Relaxed surfaces of S4Mg3V (P63/mmc)

Miller indices refer to the conventional cell with roughly a = 3.6 Å, c = 47.9 Å. A slab's termination, or an adsorbate's site, needn't be the most stable one. Unless it was free, the lattice is the bulk crystal's, which may come from another functional.

A (0001) slab (24 Mg, 32 S and 8 V atoms), relaxed in r2SCAN+rVV10 with the first 52 atoms held:
64
Lattice="3.6565 0 0 0 6.2764 0 0 0 62.0619" pbc="T T F"
S 0 0 12.975
S 1.828 3.139 12.975
Mg 1.828 1.048 14.484
Mg 0 4.187 14.484
S 0 2.093 15.986
S 1.828 5.231 15.986
Mg 0 0.001 17.491
Mg 1.828 3.139 17.491
S 1.828 1.046 18.995
S 0 4.185 18.995
Mg 0 2.092 20.499
Mg 1.828 5.231 20.499
S 0 0 22.003
S 1.828 3.138 22.003
Mg 1.828 1.046 23.507
Mg 0 4.184 23.507
S 0 2.092 25.011
S 1.828 5.23 25.011
Mg 1.828 3.137 26.515
Mg 0 6.276 26.515
S 1.828 1.045 28.02
S 0 4.183 28.02
Mg 0 2.09 29.522
Mg 1.828 5.228 29.522
S 0 0 31.031
S 1.828 3.138 31.031
V 1.828 1.042 32.488
V 0 4.18 32.488
S 0 2.06 33.878
S 1.828 5.198 33.878
V 1.828 1.042 35.269
V 0 4.18 35.269
S 0 0 36.726
S 1.828 3.138 36.726
Mg 0 2.09 38.235
Mg 1.828 5.228 38.235
S 1.828 1.045 39.737
S 0 4.183 39.737
Mg 1.828 3.137 41.242
Mg 0 6.276 41.242
S 0 2.092 42.746
S 1.828 5.23 42.746
Mg 1.828 1.046 44.25
Mg 0 4.184 44.25
S 0 0 45.754
S 1.828 3.138 45.754
Mg 0 2.092 47.258
Mg 1.828 5.231 47.258
S 1.828 1.046 48.762
S 0 4.185 48.762
Mg 0 0.001 50.266
Mg 1.828 3.139 50.266
S 1.828 3.233 7.325
V 0 2.439 8.69
V 1.828 4.89 8.924
S 1.828 0.996 9.943
S 0 4.242 10.283
V 0 2.002 11.446
V 1.828 5.31 11.584
S 1.828 5.225 51.616
S 0 2.12 51.958
Mg 0 4.336 53.054
Mg 1.828 0.656 53.527
S 0 5.96 54.74
